Relaxed structures from a DFT study of the reaction B2H6(g) → BH3* + BH3(g) (dissociative adsorption) at the two atoms of one dimer (bare Si and bare Si) on otherwise H-covered Si(001)-2×1, with one Sb atom just under the site

They can include metastable forms and reference structures, such as a clean host or a free molecule. Learned potentials proposed many of the starting structures, and made any amorphous part.

A slab (BH49SbSi111, net moment 1 μB), relaxed in r2SCAN+rVV10 with the first 64 atoms held:
162
Lattice="15.3748 0 0 0 15.3748 0 0 0 27.5" pbc="T T F"
H 1.922 0.789 6
H 5.766 0.789 6
H 9.609 0.789 6
H 13.453 0.789 6
H 1.922 3.055 6
H 5.766 3.055 6
H 9.609 3.055 6
H 13.453 3.055 6
H 1.922 4.633 6
H 5.766 4.633 6
H 9.609 4.633 6
H 13.453 4.633 6
H 1.922 6.899 6
H 5.766 6.899 6
H 9.609 6.899 6
H 13.453 6.899 6
H 1.922 8.476 6
H 5.766 8.476 6
H 9.609 8.476 6
H 13.453 8.476 6
H 1.922 10.742 6
H 5.766 10.742 6
H 9.609 10.742 6
H 13.453 10.742 6
H 1.922 12.32 6
H 5.766 12.32 6
H 9.609 12.32 6
H 13.453 12.32 6
H 1.922 14.586 6
H 5.766 14.586 6
H 9.609 14.586 6
H 13.453 14.586 6
Si 1.922 1.922 6.968
Si 5.766 1.922 6.968
Si 9.609 1.922 6.968
Si 13.453 1.922 6.968
Si 1.922 5.766 6.968
Si 5.766 5.766 6.968
Si 9.609 5.766 6.968
Si 13.453 5.766 6.968
Si 1.922 9.609 6.968
Si 5.766 9.609 6.968
Si 9.609 9.609 6.968
Si 13.453 9.609 6.968
Si 1.922 13.453 6.968
Si 5.766 13.453 6.968
Si 9.609 13.453 6.968
Si 13.453 13.453 6.968
Si 0 1.922 8.327
Si 3.844 1.922 8.327
Si 7.687 1.922 8.327
Si 11.531 1.922 8.327
Si 0 5.766 8.327
Si 3.844 5.766 8.327
Si 7.687 5.766 8.327
Si 11.531 5.766 8.327
Si 0 9.609 8.327
Si 3.844 9.609 8.327
Si 7.687 9.609 8.327
Si 11.531 9.609 8.327
Si 0 13.453 8.327
Si 3.844 13.453 8.327
Si 7.687 13.453 8.327
Si 11.531 13.453 8.327
Si 3.89 0.002 9.688
Si 7.665 0.002 9.689
Si 11.572 -0.001 9.681
Si 3.861 3.838 9.676
Si 7.655 3.846 9.683
Si 11.552 3.846 9.691
Si 15.333 3.842 9.68
Si 3.861 7.695 9.677
Si 7.666 7.683 9.694
Si 11.543 7.681 9.704
Si 15.329 7.689 9.683
Si 3.886 11.53 9.685
Si 7.657 11.532 9.68
Si 11.579 11.534 9.673
Si 15.354 11.532 9.679
Si 15.357 15.372 9.677
Si 9.622 11.542 10.931
Si 1.934 -0.001 10.956
Si 9.623 -0.001 10.963
Si 1.91 3.839 10.955
Si 9.597 3.844 10.981
Si 1.908 7.692 10.954
Si 9.595 7.674 11.023
Si 1.932 11.531 10.957
Si 5.781 0.005 11.138
Si 5.75 3.822 11.095
Si 13.448 3.844 11.124
Si 5.754 7.71 11.097
Si 13.443 7.686 11.133
Si 5.776 11.532 11.132
Si 13.469 11.534 11.112
Si 13.472 15.364 11.108
Si 1.936 1.92 12.272
Si 9.642 1.918 12.282
Si 1.867 5.766 12.26
Si 1.931 9.611 12.274
Si 9.651 9.647 12.269
Si 9.627 13.446 12.269
Si 1.936 13.453 12.273
Si 9.617 5.733 12.359
Si 5.6 5.765 12.398
Si 5.789 1.932 12.548
Si 13.483 1.905 12.499
Si 13.43 5.76 12.534
Si 5.776 9.606 12.543
Si 13.468 9.624 12.517
Si 5.78 13.452 12.533
Si 13.472 13.45 12.514
Si 3.667 5.765 13.74
Si 0.122 1.915 13.759
Si 3.745 1.923 13.772
Si 7.846 1.874 13.783
Si 11.476 1.892 13.75
Si 11.438 5.743 13.841
Si 0.079 5.765 13.773
Si 0.117 9.614 13.763
Si 3.739 9.609 13.775
Si 11.453 9.639 13.772
Si 7.839 9.716 13.763
Si 7.816 13.448 13.763
Si 11.448 13.446 13.754
Si 0.122 13.452 13.763
Si 3.746 13.452 13.77
Sb 7.644 5.698 14.11
Si 8.754 7.903 14.877
Si 3.135 -0.001 14.989
Si 0.705 3.84 14.983
Si 3.114 3.845 14.979
Si 0.704 7.689 14.985
Si 3.113 7.684 14.981
Si 0.725 11.532 14.987
Si 3.132 11.533 14.991
Si 10.855 11.548 15.004
Si 8.454 11.58 15.018
Si 8.445 15.342 14.984
Si 0.727 15.372 14.985
Si 10.848 15.361 14.976
Si 10.977 3.767 15.051
Si 11.059 7.73 15.057
Si 8.633 3.535 15.215
H 0.189 0 16.377
H 3.669 0.001 16.383
H 11.601 3.745 16.406
H 0.172 3.829 16.377
H 3.66 3.877 16.368
H 0.174 7.696 16.38
H 3.661 7.653 16.369
H 0.188 11.533 16.38
H 3.668 11.531 16.385
H 7.894 11.557 16.401
H 11.401 11.564 16.392
H 7.904 15.355 16.376
H 11.392 15.363 16.367
H 8.561 7.962 16.476
H 8.087 3.512 16.601
B 9.94 7.861 16.775
H 9.874 6.833 17.388
H 10.049 8.903 17.356

A slab (B2H52SbSi111, net moment 1 μB), relaxed in r2SCAN+rVV10 with the first 64 atoms held:
166
Lattice="15.3748 0 0 0 15.3748 0 0 0 27.5" pbc="T T F"
H 1.922 0.789 6
H 5.766 0.789 6
H 9.609 0.789 6
H 13.453 0.789 6
H 1.922 3.055 6
H 5.766 3.055 6
H 9.609 3.055 6
H 13.453 3.055 6
H 1.922 4.633 6
H 5.766 4.633 6
H 9.609 4.633 6
H 13.453 4.633 6
H 1.922 6.899 6
H 5.766 6.899 6
H 9.609 6.899 6
H 13.453 6.899 6
H 1.922 8.476 6
H 5.766 8.476 6
H 9.609 8.476 6
H 13.453 8.476 6
H 1.922 10.742 6
H 5.766 10.742 6
H 9.609 10.742 6
H 13.453 10.742 6
H 1.922 12.32 6
H 5.766 12.32 6
H 9.609 12.32 6
H 13.453 12.32 6
H 1.922 14.586 6
H 5.766 14.586 6
H 9.609 14.586 6
H 13.453 14.586 6
Si 1.922 1.922 6.968
Si 5.766 1.922 6.968
Si 9.609 1.922 6.968
Si 13.453 1.922 6.968
Si 1.922 5.766 6.968
Si 5.766 5.766 6.968
Si 9.609 5.766 6.968
Si 13.453 5.766 6.968
Si 1.922 9.609 6.968
Si 5.766 9.609 6.968
Si 9.609 9.609 6.968
Si 13.453 9.609 6.968
Si 1.922 13.453 6.968
Si 5.766 13.453 6.968
Si 9.609 13.453 6.968
Si 13.453 13.453 6.968
Si 0 1.922 8.327
Si 3.844 1.922 8.327
Si 7.687 1.922 8.327
Si 11.531 1.922 8.327
Si 0 5.766 8.327
Si 3.844 5.766 8.327
Si 7.687 5.766 8.327
Si 11.531 5.766 8.327
Si 0 9.609 8.327
Si 3.844 9.609 8.327
Si 7.687 9.609 8.327
Si 11.531 9.609 8.327
Si 0 13.453 8.327
Si 3.844 13.453 8.327
Si 7.687 13.453 8.327
Si 11.531 13.453 8.327
Si 3.879 0 9.685
Si 7.658 0.001 9.686
Si 11.567 0 9.682
Si 15.346 -0.001 9.682
Si 3.861 3.84 9.678
Si 7.652 3.844 9.681
Si 11.565 3.843 9.684
Si 15.333 3.844 9.684
Si 3.867 7.691 9.681
Si 7.659 7.685 9.69
Si 11.567 7.689 9.683
Si 15.337 7.688 9.684
Si 3.885 11.529 9.69
Si 7.658 11.532 9.685
Si 11.565 11.531 9.685
Si 15.345 11.532 9.684
Si 1.91 3.842 10.96
Si 9.606 3.828 10.954
Si 1.914 7.692 10.961
Si 9.619 7.71 10.965
Si 1.926 11.529 10.957
Si 9.611 11.525 10.958
Si 1.924 15.372 10.958
Si 9.615 15.371 10.958
Si 5.754 3.816 11.108
Si 13.448 3.85 11.136
Si 5.756 7.72 11.118
Si 13.451 7.691 11.132
Si 5.776 11.519 11.138
Si 13.457 11.531 11.123
Si 5.769 15.37 11.129
Si 13.458 15.37 11.121
Si 9.697 5.764 12.238
Si 1.922 1.919 12.274
Si 9.622 1.915 12.279
Si 1.881 5.766 12.272
Si 1.928 9.611 12.279
Si 9.607 9.619 12.299
Si 9.616 13.449 12.269
Si 1.927 13.45 12.275
Si 5.625 5.761 12.445
Si 5.763 1.916 12.538
Si 13.462 1.916 12.52
Si 13.445 5.775 12.544
Si 13.457 9.614 12.53
Si 5.773 13.448 12.53
Si 13.457 13.451 12.525
Si 5.807 9.61 12.57
Si 0.11 1.917 13.767
Si 3.729 1.918 13.773
Si 7.806 1.886 13.766
Si 11.44 1.912 13.767
Si 0.092 5.77 13.791
Si 3.677 5.765 13.77
Si 11.426 5.796 13.809
Si 0.112 9.61 13.77
Si 3.748 9.611 13.766
Si 7.84 9.551 13.833
Si 11.436 9.619 13.772
Si 0.113 13.449 13.766
Si 3.74 13.449 13.769
Si 7.806 13.439 13.763
Si 11.427 13.448 13.764
Sb 7.761 5.888 13.916
Si 10.682 7.732 14.925
Si 0.704 3.837 14.995
Si 3.112 3.836 14.992
Si 10.868 3.831 15.001
Si 0.722 7.695 14.998
Si 3.126 7.698 14.989
Si 0.721 11.53 14.99
Si 3.13 11.528 14.99
Si 8.409 11.525 14.982
Si 10.819 11.536 14.993
Si 8.417 15.348 14.987
Si 0.718 15.37 14.988
Si 3.126 15.368 14.99
Si 10.825 15.367 14.986
Si 8.471 3.706 15.085
Si 8.331 7.889 15.507
H 3.662 0 16.383
H 0.175 3.819 16.389
H 11.415 3.826 16.391
H 3.658 3.854 16.381
H 0.217 7.703 16.399
H 3.674 7.673 16.376
H 0.185 11.532 16.383
H 3.666 11.532 16.383
H 11.362 11.548 16.383
H 7.884 11.552 16.381
H 0.181 15.372 16.381
H 7.877 15.368 16.378
H 11.361 15.372 16.379
H 7.935 3.719 16.477
H 13.185 8.485 16.788
H 12.312 6.647 17.099
H 14.11 5.83 17.57
B 12.544 7.855 17.569
B 13.121 6.269 18.065
H 11.561 8.294 18.075
H 13.372 7.456 18.539
H 12.491 5.65 18.861

A slab (B2H52SbSi111, net moment 1 μB), relaxed in r2SCAN+rVV10 with the first 64 atoms held:
166
Lattice="15.3748 0 0 0 15.3748 0 0 0 27.5" pbc="T T F"
H 1.922 0.789 6
H 5.766 0.789 6
H 9.609 0.789 6
H 13.453 0.789 6
H 1.922 3.055 6
H 5.766 3.055 6
H 9.609 3.055 6
H 13.453 3.055 6
H 1.922 4.633 6
H 5.766 4.633 6
H 9.609 4.633 6
H 13.453 4.633 6
H 1.922 6.899 6
H 5.766 6.899 6
H 9.609 6.899 6
H 13.453 6.899 6
H 1.922 8.476 6
H 5.766 8.476 6
H 9.609 8.476 6
H 13.453 8.476 6
H 1.922 10.742 6
H 5.766 10.742 6
H 9.609 10.742 6
H 13.453 10.742 6
H 1.922 12.32 6
H 5.766 12.32 6
H 9.609 12.32 6
H 13.453 12.32 6
H 1.922 14.586 6
H 5.766 14.586 6
H 9.609 14.586 6
H 13.453 14.586 6
Si 1.922 1.922 6.968
Si 5.766 1.922 6.968
Si 9.609 1.922 6.968
Si 13.453 1.922 6.968
Si 1.922 5.766 6.968
Si 5.766 5.766 6.968
Si 9.609 5.766 6.968
Si 13.453 5.766 6.968
Si 1.922 9.609 6.968
Si 5.766 9.609 6.968
Si 9.609 9.609 6.968
Si 13.453 9.609 6.968
Si 1.922 13.453 6.968
Si 5.766 13.453 6.968
Si 9.609 13.453 6.968
Si 13.453 13.453 6.968
Si 0 1.922 8.327
Si 3.844 1.922 8.327
Si 7.687 1.922 8.327
Si 11.531 1.922 8.327
Si 0 5.766 8.327
Si 3.844 5.766 8.327
Si 7.687 5.766 8.327
Si 11.531 5.766 8.327
Si 0 9.609 8.327
Si 3.844 9.609 8.327
Si 7.687 9.609 8.327
Si 11.531 9.609 8.327
Si 0 13.453 8.327
Si 3.844 13.453 8.327
Si 7.687 13.453 8.327
Si 11.531 13.453 8.327
Si 3.878 0.001 9.685
Si 7.657 0.001 9.685
Si 11.567 0 9.682
Si 15.345 0 9.682
Si 3.86 3.84 9.678
Si 7.652 3.844 9.679
Si 11.565 3.843 9.684
Si 15.332 3.844 9.684
Si 3.867 7.692 9.68
Si 7.66 7.685 9.69
Si 11.567 7.689 9.683
Si 15.337 7.688 9.685
Si 3.886 11.529 9.69
Si 7.66 11.532 9.685
Si 11.565 11.531 9.685
Si 15.345 11.531 9.684
Si 1.923 -0.001 10.959
Si 1.91 3.842 10.96
Si 9.604 3.827 10.953
Si 1.915 7.693 10.96
Si 9.619 7.709 10.966
Si 1.927 11.53 10.957
Si 9.613 11.522 10.961
Si 9.614 15.369 10.956
Si 5.754 3.816 11.106
Si 13.448 3.852 11.138
Si 5.757 7.72 11.117
Si 13.451 7.691 11.133
Si 5.778 11.52 11.136
Si 13.457 11.529 11.126
Si 5.768 15.37 11.128
Si 13.458 15.371 11.122
Si 9.698 5.762 12.237
Si 1.919 1.921 12.276
Si 9.62 1.914 12.276
Si 1.882 5.767 12.27
Si 1.93 9.612 12.279
Si 9.612 9.616 12.303
Si 9.616 13.448 12.269
Si 1.927 13.451 12.275
Si 5.627 5.759 12.443
Si 5.76 1.916 12.536
Si 13.46 1.918 12.521
Si 13.442 5.777 12.548
Si 13.457 9.612 12.534
Si 5.774 13.448 12.529
Si 13.457 13.451 12.525
Si 5.811 9.612 12.567
Si 0.108 1.92 13.772
Si 3.728 1.92 13.774
Si 7.804 1.884 13.762
Si 11.437 1.912 13.765
Si 0.094 5.774 13.789
Si 3.68 5.764 13.767
Si 11.422 5.795 13.811
Si 7.842 9.55 13.834
Si 0.115 9.612 13.772
Si 3.753 9.614 13.762
Si 11.437 9.612 13.781
Si 7.807 13.438 13.763
Si 11.428 13.448 13.764
Si 0.113 13.451 13.766
Si 3.741 13.451 13.767
Sb 7.761 5.888 13.913
Si 10.688 7.724 14.942
Si 0.701 3.844 14.996
Si 3.11 3.838 14.993
Si 10.864 3.829 14.999
Si 0.738 7.696 14.994
Si 3.139 7.7 14.982
Si 0.725 11.532 14.99
Si 3.134 11.529 14.989
Si 8.409 11.525 14.983
Si 10.819 11.535 14.992
Si 8.416 15.348 14.986
Si 0.718 15.371 14.989
Si 3.126 15.369 14.99
Si 10.824 15.367 14.985
Si 8.467 3.705 15.08
Si 8.329 7.887 15.506
H 13.356 6.098 16.235
H 3.663 0 16.383
H 11.359 0.001 16.379
H 0.164 3.84 16.39
H 11.406 3.816 16.39
H 3.658 3.857 16.382
H 0.252 7.705 16.403
H 3.684 7.674 16.372
H 0.19 11.535 16.384
H 3.671 11.533 16.382
H 7.884 11.552 16.381
H 11.36 11.552 16.384
H 0.183 15.371 16.382
H 7.875 15.369 16.377
H 7.924 3.715 16.468
H 13.146 7.998 17.051
B 13.109 6.814 17.155
H 11.971 6.447 17.703
H 13.877 6.452 18.172
B 12.741 6.088 18.708
H 12.725 4.903 18.798
H 12.503 6.796 19.632

A slab (B2H52SbSi111, net moment 1 μB), relaxed in r2SCAN+rVV10 with the first 64 atoms held:
166
Lattice="15.3748 0 0 0 15.3748 0 0 0 27.5" pbc="T T F"
H 1.922 0.789 6
H 5.766 0.789 6
H 9.609 0.789 6
H 13.453 0.789 6
H 1.922 3.055 6
H 5.766 3.055 6
H 9.609 3.055 6
H 13.453 3.055 6
H 1.922 4.633 6
H 5.766 4.633 6
H 9.609 4.633 6
H 13.453 4.633 6
H 1.922 6.899 6
H 5.766 6.899 6
H 9.609 6.899 6
H 13.453 6.899 6
H 1.922 8.476 6
H 5.766 8.476 6
H 9.609 8.476 6
H 13.453 8.476 6
H 1.922 10.742 6
H 5.766 10.742 6
H 9.609 10.742 6
H 13.453 10.742 6
H 1.922 12.32 6
H 5.766 12.32 6
H 9.609 12.32 6
H 13.453 12.32 6
H 1.922 14.586 6
H 5.766 14.586 6
H 9.609 14.586 6
H 13.453 14.586 6
Si 1.922 1.922 6.968
Si 5.766 1.922 6.968
Si 9.609 1.922 6.968
Si 13.453 1.922 6.968
Si 1.922 5.766 6.968
Si 5.766 5.766 6.968
Si 9.609 5.766 6.968
Si 13.453 5.766 6.968
Si 1.922 9.609 6.968
Si 5.766 9.609 6.968
Si 9.609 9.609 6.968
Si 13.453 9.609 6.968
Si 1.922 13.453 6.968
Si 5.766 13.453 6.968
Si 9.609 13.453 6.968
Si 13.453 13.453 6.968
Si 0 1.922 8.327
Si 3.844 1.922 8.327
Si 7.687 1.922 8.327
Si 11.531 1.922 8.327
Si 0 5.766 8.327
Si 3.844 5.766 8.327
Si 7.687 5.766 8.327
Si 11.531 5.766 8.327
Si 0 9.609 8.327
Si 3.844 9.609 8.327
Si 7.687 9.609 8.327
Si 11.531 9.609 8.327
Si 0 13.453 8.327
Si 3.844 13.453 8.327
Si 7.687 13.453 8.327
Si 11.531 13.453 8.327
Si 3.879 0.001 9.686
Si 7.657 0.001 9.685
Si 11.567 0 9.682
Si 15.346 -0.001 9.682
Si 3.861 3.84 9.678
Si 7.652 3.844 9.68
Si 11.565 3.843 9.684
Si 15.333 3.844 9.684
Si 3.868 7.691 9.681
Si 7.661 7.685 9.69
Si 11.567 7.689 9.684
Si 15.337 7.688 9.685
Si 3.886 11.529 9.69
Si 7.658 11.532 9.685
Si 11.565 11.531 9.685
Si 15.346 11.532 9.684
Si 1.91 3.842 10.96
Si 9.605 3.828 10.954
Si 1.915 7.693 10.96
Si 9.62 7.707 10.968
Si 1.927 11.53 10.957
Si 9.611 11.523 10.959
Si 1.924 15.373 10.959
Si 9.614 15.37 10.957
Si 5.754 3.817 11.108
Si 13.448 3.851 11.136
Si 5.757 7.719 11.118
Si 13.451 7.691 11.132
Si 5.777 11.519 11.137
Si 13.457 11.531 11.123
Si 5.769 15.37 11.129
Si 13.458 15.371 11.121
Si 9.7 5.761 12.24
Si 1.92 1.92 12.275
Si 9.62 1.914 12.277
Si 1.883 5.767 12.269
Si 1.929 9.612 12.279
Si 9.608 9.617 12.3
Si 9.616 13.448 12.269
Si 1.927 13.451 12.275
Si 5.628 5.761 12.446
Si 5.762 1.916 12.538
Si 13.46 1.917 12.52
Si 13.443 5.775 12.545
Si 13.457 9.614 12.53
Si 5.773 13.448 12.53
Si 13.458 13.451 12.525
Si 5.809 9.611 12.569
Si 0.109 1.919 13.769
Si 3.729 1.92 13.774
Si 7.805 1.887 13.765
Si 11.438 1.912 13.765
Si 0.093 5.773 13.786
Si 3.679 5.766 13.769
Si 11.426 5.793 13.813
Si 0.113 9.612 13.77
Si 3.75 9.613 13.765
Si 7.842 9.55 13.834
Si 11.436 9.614 13.774
Si 0.113 13.45 13.766
Si 3.74 13.45 13.768
Si 7.807 13.439 13.763
Si 11.428 13.448 13.763
Sb 7.764 5.888 13.917
Si 10.688 7.724 14.934
Si 0.702 3.842 14.993
Si 3.11 3.838 14.992
Si 10.87 3.829 15.005
Si 0.726 7.696 14.996
Si 3.129 7.7 14.987
Si 0.723 11.532 14.991
Si 3.131 11.529 14.99
Si 8.409 11.525 14.982
Si 10.82 11.534 14.99
Si 8.417 15.348 14.986
Si 0.718 15.371 14.988
Si 3.126 15.369 14.99
Si 10.825 15.367 14.984
Si 8.473 3.705 15.086
Si 8.333 7.89 15.507
H 3.662 0 16.383
H 0.169 3.835 16.387
H 11.417 3.812 16.392
H 3.656 3.857 16.382
H 0.222 7.703 16.397
H 3.675 7.673 16.375
H 0.187 11.535 16.384
H 3.668 11.533 16.383
H 11.362 11.546 16.382
H 7.886 11.552 16.381
H 0.182 15.372 16.381
H 7.877 15.368 16.377
H 11.361 15.372 16.377
H 7.934 3.716 16.476
H 13.301 6.633 16.622
H 12.318 8.285 17.351
B 12.642 7.024 17.534
H 11.698 6.416 17.926
H 14.068 9.098 17.989
B 13.121 8.49 18.374
H 13.461 7.244 18.561
H 12.469 8.861 19.295

A slab (BH49SbSi111, net moment 1 μB), relaxed in r2SCAN+rVV10 with the first 64 atoms held:
162
Lattice="15.3748 0 0 0 15.3748 0 0 0 27.5" pbc="T T F"
H 1.922 0.789 6
H 5.766 0.789 6
H 9.609 0.789 6
H 13.453 0.789 6
H 1.922 3.055 6
H 5.766 3.055 6
H 9.609 3.055 6
H 13.453 3.055 6
H 1.922 4.633 6
H 5.766 4.633 6
H 9.609 4.633 6
H 13.453 4.633 6
H 1.922 6.899 6
H 5.766 6.899 6
H 9.609 6.899 6
H 13.453 6.899 6
H 1.922 8.476 6
H 5.766 8.476 6
H 9.609 8.476 6
H 13.453 8.476 6
H 1.922 10.742 6
H 5.766 10.742 6
H 9.609 10.742 6
H 13.453 10.742 6
H 1.922 12.32 6
H 5.766 12.32 6
H 9.609 12.32 6
H 13.453 12.32 6
H 1.922 14.586 6
H 5.766 14.586 6
H 9.609 14.586 6
H 13.453 14.586 6
Si 1.922 1.922 6.968
Si 5.766 1.922 6.968
Si 9.609 1.922 6.968
Si 13.453 1.922 6.968
Si 1.922 5.766 6.968
Si 5.766 5.766 6.968
Si 9.609 5.766 6.968
Si 13.453 5.766 6.968
Si 1.922 9.609 6.968
Si 5.766 9.609 6.968
Si 9.609 9.609 6.968
Si 13.453 9.609 6.968
Si 1.922 13.453 6.968
Si 5.766 13.453 6.968
Si 9.609 13.453 6.968
Si 13.453 13.453 6.968
Si 0 1.922 8.327
Si 3.844 1.922 8.327
Si 7.687 1.922 8.327
Si 11.531 1.922 8.327
Si 0 5.766 8.327
Si 3.844 5.766 8.327
Si 7.687 5.766 8.327
Si 11.531 5.766 8.327
Si 0 9.609 8.327
Si 3.844 9.609 8.327
Si 7.687 9.609 8.327
Si 11.531 9.609 8.327
Si 0 13.453 8.327
Si 3.844 13.453 8.327
Si 7.687 13.453 8.327
Si 11.531 13.453 8.327
Si 3.887 0.001 9.686
Si 7.663 0.001 9.689
Si 11.57 -0.001 9.682
Si 3.863 3.838 9.676
Si 7.655 3.846 9.683
Si 11.557 3.845 9.687
Si 15.336 3.842 9.681
Si 3.864 7.694 9.679
Si 7.662 7.683 9.694
Si 11.544 7.683 9.701
Si 15.332 7.689 9.683
Si 3.888 11.529 9.686
Si 7.656 11.532 9.681
Si 11.577 11.534 9.674
Si 15.355 11.532 9.678
Si 15.353 15.372 9.678
Si 9.619 11.54 10.934
Si 1.931 -0.001 10.956
Si 1.913 3.839 10.955
Si 9.601 3.835 10.972
Si 1.911 7.693 10.955
Si 9.598 7.678 11.015
Si 1.933 11.531 10.957
Si 9.621 15.373 10.964
Si 5.776 0.003 11.134
Si 5.752 3.824 11.099
Si 13.451 3.843 11.123
Si 5.754 7.713 11.104
Si 13.442 7.685 11.129
Si 5.777 11.529 11.135
Si 13.469 11.538 11.11
Si 13.468 15.364 11.111
Si 1.933 1.919 12.272
Si 9.636 1.917 12.283
Si 9.628 5.73 12.332
Si 1.875 5.766 12.26
Si 1.932 9.612 12.274
Si 9.622 9.644 12.271
Si 9.623 13.445 12.27
Si 1.934 13.453 12.273
Si 5.608 5.767 12.41
Si 5.782 1.928 12.542
Si 13.478 1.907 12.505
Si 13.443 5.762 12.528
Si 13.475 9.623 12.511
Si 5.776 13.452 12.53
Si 13.468 13.451 12.518
Si 5.785 9.608 12.554
Si 3.671 5.766 13.749
Si 11.45 9.682 13.748
Si 0.12 1.915 13.76
Si 3.742 1.922 13.771
Si 7.835 1.872 13.778
Si 11.466 1.891 13.755
Si 11.446 5.704 13.828
Si 0.086 5.764 13.774
Si 0.119 9.615 13.764
Si 3.74 9.61 13.774
Si 7.842 9.679 13.787
Si 7.81 13.449 13.761
Si 11.443 13.448 13.759
Si 0.119 13.452 13.764
Si 3.745 13.452 13.769
Sb 7.676 5.717 14.063
Si 10.758 7.729 14.788
Si 3.134 -0.001 14.988
Si 0.706 3.839 14.984
Si 3.114 3.842 14.982
Si 0.705 7.69 14.985
Si 3.114 7.688 14.984
Si 0.725 11.534 14.988
Si 3.132 11.533 14.992
Si 8.425 11.573 15.012
Si 10.824 11.558 15.01
Si 8.437 15.344 14.983
Si 0.725 15.372 14.985
Si 10.838 15.362 14.98
Si 10.933 3.752 15.06
Si 8.588 3.55 15.201
Si 8.467 7.918 15.171
H 0.188 0 16.378
H 3.667 0.001 16.383
H 0.171 3.832 16.378
H 11.558 3.753 16.413
H 3.659 3.87 16.371
H 0.17 7.696 16.379
H 3.657 7.659 16.374
H 11.043 7.773 16.371
H 0.186 11.533 16.38
H 3.667 11.532 16.386
H 7.877 11.566 16.4
H 11.386 11.551 16.393
H 7.895 15.358 16.375
H 11.382 15.365 16.37
H 8.035 3.551 16.584
B 9.684 7.862 16.797
H 9.643 6.823 17.393
H 9.8 8.897 17.389
